Relaxed structures from a DFT study of Mg on Zr's site in a stack of monoclinic ZrO2(010) between TiN(001) electrodes with 5.5 more O per nm²

They can include metastable forms and reference structures, such as a clean host or a free molecule. Learned potentials proposed many of the starting structures, and made any amorphous part.

A periodic cell (MgN60O124Ti60Zr55), relaxed in r2SCAN:
300
Lattice="10.6607 0 0 3.6445 10.1684 0 0.5174 -0.2549 30.6042" pbc="T T T"
Ti 5.813 7.683 0.014
N 11.222 2.247 0.119
N 11.939 6.385 0.139
Ti 9.852 6.646 0.055
N 6.102 9.836 0.107
N 8.918 0.404 0.194
N 4.823 1.293 0.15
N 7.195 3.021 0.16
N 3.034 3.871 0.191
N 9.547 4.684 0.249
N 5.391 5.608 0.191
N 7.827 7.222 0.233
N 3.66 8.122 0.194
N 10.208 8.925 0.225
Ti 11.301 2.136 2.125
N 0.344 0.063 2.222
Ti 8.95 0.48 2.199
N 6.86 0.9 2.194
Ti 4.782 1.323 2.181
N 2.712 1.743 2.202
N 9.239 2.573 2.202
Ti 7.184 3 2.216
N 5.098 3.446 2.169
Ti 3.018 3.811 2.22
N 11.633 4.272 2.168
N 7.479 5.125 2.228
N 3.345 6.005 2.184
Ti 11.953 6.398 2.242
N 9.882 6.8 2.219
N 5.739 7.702 2.196
Ti 3.662 8.169 2.205
N 12.258 8.517 2.197
N 8.126 9.366 2.169
Ti 6.034 9.864 2.17
Ti 9.561 4.65 2.252
Ti 5.398 5.567 2.257
Ti 7.817 7.231 2.274
Ti 10.205 8.959 2.26
N 8.925 0.475 4.347
Ti 6.86 0.892 4.34
N 4.783 1.316 4.316
Ti 2.715 1.722 4.334
N 11.315 2.156 4.321
Ti 9.256 2.573 4.341
N 7.175 3.011 4.328
Ti 5.092 3.436 4.314
N 3.037 3.852 4.325
Ti 11.648 4.25 4.298
Ti 7.478 5.124 4.348
N 5.413 5.564 4.344
Ti 3.344 5.989 4.301
N 11.943 6.393 4.343
Ti 9.876 6.808 4.349
Ti 5.725 7.693 4.307
N 3.658 8.113 4.349
N 10.184 8.936 4.35
Ti 8.114 9.365 4.293
N 6.042 9.797 4.327
Ti 0.327 0.069 4.365
N 9.561 4.689 4.354
N 7.798 7.244 4.366
Ti 12.254 8.532 4.355
Ti 4.781 1.282 6.442
Ti 7.183 3.011 6.423
N 5.12 3.433 6.421
Ti 3.022 3.86 6.442
N 11.637 4.27 6.427
Ti 5.393 5.591 6.448
N 8.098 9.359 6.433
N 0.309 0.059 6.474
Ti 8.915 0.515 6.454
N 6.853 0.893 6.477
N 2.726 1.72 6.461
Ti 11.319 2.192 6.511
N 9.247 2.582 6.478
Ti 9.586 4.648 6.455
N 7.484 5.124 6.459
N 3.346 5.985 6.483
Ti 11.967 6.352 6.465
N 9.871 6.794 6.493
Ti 7.77 7.27 6.461
N 5.718 7.677 6.491
Ti 3.673 8.088 6.485
N 12.238 8.539 6.48
Ti 10.137 8.951 6.454
Ti 6.049 9.766 6.507
N 4.848 1.392 8.399
N 3.14 3.806 8.402
N 5.427 5.519 8.436
N 11.962 6.483 8.446
N 11.309 2.113 8.456
N 7.192 3.007 8.518
N 9.49 4.673 8.488
N 7.823 7.211 8.537
N 3.602 8.165 8.509
N 10.136 8.919 8.478
N 5.918 9.788 8.465
N 8.882 0.526 8.591
Ti 6.843 0.943 8.725
Ti 5.136 3.442 8.713
Ti 9.934 6.619 8.686
Ti 12.193 8.508 8.698
Ti 0.235 0.141 8.794
Ti 7.432 5.116 8.753
Ti 2.906 1.492 8.952
Ti 9.249 2.704 9.042
Ti 3.33 5.98 8.961
Ti 5.62 7.653 9.019
Ti 8.23 9.073 9.156
Ti 12.032 3.967 9.298
O 3.732 0.444 10.308
O 2.245 2.496 10.441
O 2.384 5.161 10.397
O 4.47 6.698 10.366
O 5.042 3.427 10.547
O 10.18 6.238 10.536
O 10.705 0.484 10.633
O 6.752 0.841 10.605
O 10.645 3.551 10.58
O 7.441 5.063 10.573
O 6.381 8.25 10.59
O 11.988 8.615 10.57
O 8.982 8.617 10.797
O 8.512 2.538 10.913
Zr 8.77 0.32 11.521
Zr 9.129 4.662 11.599
Mg 3.626 4.521 11.819
Zr 6.389 2.58 11.879
Zr 11.599 2.209 12.035
Zr 10.637 7.613 12.003
Zr 7.881 9.835 12.018
Zr 5.319 7.343 12.152
O 4.936 1.341 12.832
O 3.744 6.229 12.839
O 9.13 6.309 12.851
O 10.072 1.168 12.969
O 12.098 8.921 13.041
O 2.249 0.961 13.077
O 2.297 3.559 13.058
O 10.357 3.69 13.143
O 7.701 3.752 13.103
O 7.5 1.164 13.153
O 5.041 3.747 13.171
O 6.805 8.646 13.224
O 4.225 8.708 13.167
O 11.693 6.37 13.311
O 9.451 8.853 13.256
O 6.432 6.224 13.419
Zr 3.637 2.361 14.138
Zr 13.389 7.447 14.053
Zr 8.948 2.388 14.205
Zr 8.089 7.333 14.256
Zr 6.26 4.593 14.639
Zr 11.635 4.673 14.575
Zr 5.41 9.674 14.612
Zr 10.788 9.744 14.647
O 3.488 0.626 15.298
O 2.627 5.742 15.312
O 8.774 0.689 15.398
O 7.956 5.69 15.422
O 2.181 3.244 15.695
O 4.825 3.234 15.694
O 7.508 3.207 15.735
O 10.192 3.272 15.686
O 3.959 8.335 15.681
O 9.306 8.323 15.734
O 11.957 8.357 15.704
O 6.622 8.328 15.767
O 0.813 0.675 15.983
O 6.119 0.674 16.011
O 10.644 5.74 16.032
O 5.299 5.717 16.07
Zr 3.583 4.646 16.756
Zr 8.956 4.616 16.818
Zr 8.066 9.718 16.778
Zr 13.415 9.712 16.767
Zr 6.217 2.351 17.231
Zr 11.57 2.355 17.204
Zr 5.358 7.429 17.23
Zr 10.706 7.44 17.218
O 4.502 1.262 17.933
O 9.855 1.267 17.932
O 9.001 6.343 17.947
O 3.631 6.354 17.924
O 2.329 3.734 18.259
O 4.994 3.737 18.342
O 7.666 3.727 18.288
O 10.339 3.733 18.339
O 4.143 8.829 18.338
O 6.812 8.817 18.285
O 9.475 8.826 18.346
O 12.143 8.816 18.257
O 1.841 1.256 18.658
O 7.163 1.256 18.675
O 6.304 6.347 18.696
O 11.638 6.35 18.693
Zr 3.553 2.343 19.38
Zr 8.895 2.325 19.383
Zr 8.036 7.421 19.389
Zr 13.365 7.428 19.386
Zr 6.266 4.622 19.834
Zr 11.597 4.629 19.828
Zr 5.415 9.709 19.829
Zr 10.739 9.705 19.829
O 3.494 0.616 20.534
O 8.822 0.613 20.533
O 2.67 5.694 20.527
O 7.996 5.691 20.533
O 2.158 3.23 20.939
O 4.824 3.221 20.88
O 10.147 3.228 20.872
O 3.977 8.305 20.88
O 6.634 8.31 20.949
O 9.302 8.303 20.884
O 11.967 8.309 20.936
O 7.49 3.23 20.971
O 0.803 0.623 21.267
O 6.16 0.604 21.293
O 5.333 5.683 21.312
O 10.652 5.687 21.303
Zr 3.599 4.606 21.997
Zr 8.925 4.604 22.009
Zr 8.065 9.689 21.995
Zr 13.408 9.698 21.988
Zr 6.212 2.34 22.433
Zr 11.532 2.354 22.422
Zr 5.366 7.409 22.445
Zr 10.686 7.417 22.422
O 4.507 1.231 23.145
O 8.956 6.333 23.149
O 9.822 1.238 23.184
O 3.637 6.321 23.15
O 2.323 3.735 23.491
O 7.674 3.723 23.547
O 10.328 3.731 23.537
O 4.11 8.788 23.523
O 6.784 8.781 23.489
O 9.449 8.794 23.533
O 12.113 8.806 23.469
O 4.998 3.713 23.557
O 1.838 1.242 23.805
O 7.175 1.275 23.881
O 6.28 6.31 23.935
O 11.642 6.324 23.881
Zr 3.535 2.316 24.573
Zr 8.906 2.337 24.636
Zr 7.989 7.373 24.602
Zr 13.321 7.378 24.581
Zr 5.325 9.735 25.011
Zr 10.694 9.724 24.97
Zr 6.287 4.572 25.099
Zr 11.613 4.63 25.075
O 3.345 0.624 25.731
O 7.932 5.729 25.838
O 8.652 0.707 25.883
O 2.63 5.689 25.875
O 3.852 8.307 26.046
O 4.839 3.135 26.081
O 2.194 3.174 26.137
O 10.223 3.288 26.055
O 9.216 8.297 26.086
O 11.897 8.389 26.092
O 6.501 8.352 26.196
O 5.891 0.553 26.334
O 11.251 0.675 26.307
O 7.532 3.246 26.308
O 10.58 5.846 26.409
O 5.206 5.602 26.471
Zr 7.912 9.669 27.19
Zr 13.319 9.671 27.232
Zr 3.611 4.418 27.276
Zr 9.082 4.677 27.271
Zr 5.127 7.336 27.514
Zr 6.222 2.131 27.554
Zr 11.556 2.258 27.626
Zr 10.59 7.641 27.586
O 4.43 1.139 28.374
O 4.207 8.922 28.466
O 10.022 3.305 28.578
O 2.048 3.79 28.629
O 12.258 8.378 28.64
O 2.077 0.815 28.667
O 7.427 0.955 28.69
O 10.205 0.975 28.694
O 5.272 3.512 28.707
O 3.887 5.993 28.663
O 9.132 8.779 28.669
O 7.764 4.814 28.767
O 10.126 6.16 28.814
O 6.565 7.576 28.806
Ti 0.753 -0.12 29.955
Ti 3.355 1.227 30.04
Ti 9.779 2.38 30.242
Ti 7.369 0.747 30.483
Ti 12.279 4.001 30.516
Ti 7.944 4.873 30.524
Ti 12.664 8.291 30.544
Ti 5.505 3.324 30.584
Ti 3.871 5.879 30.56
Ti 8.788 8.995 30.573
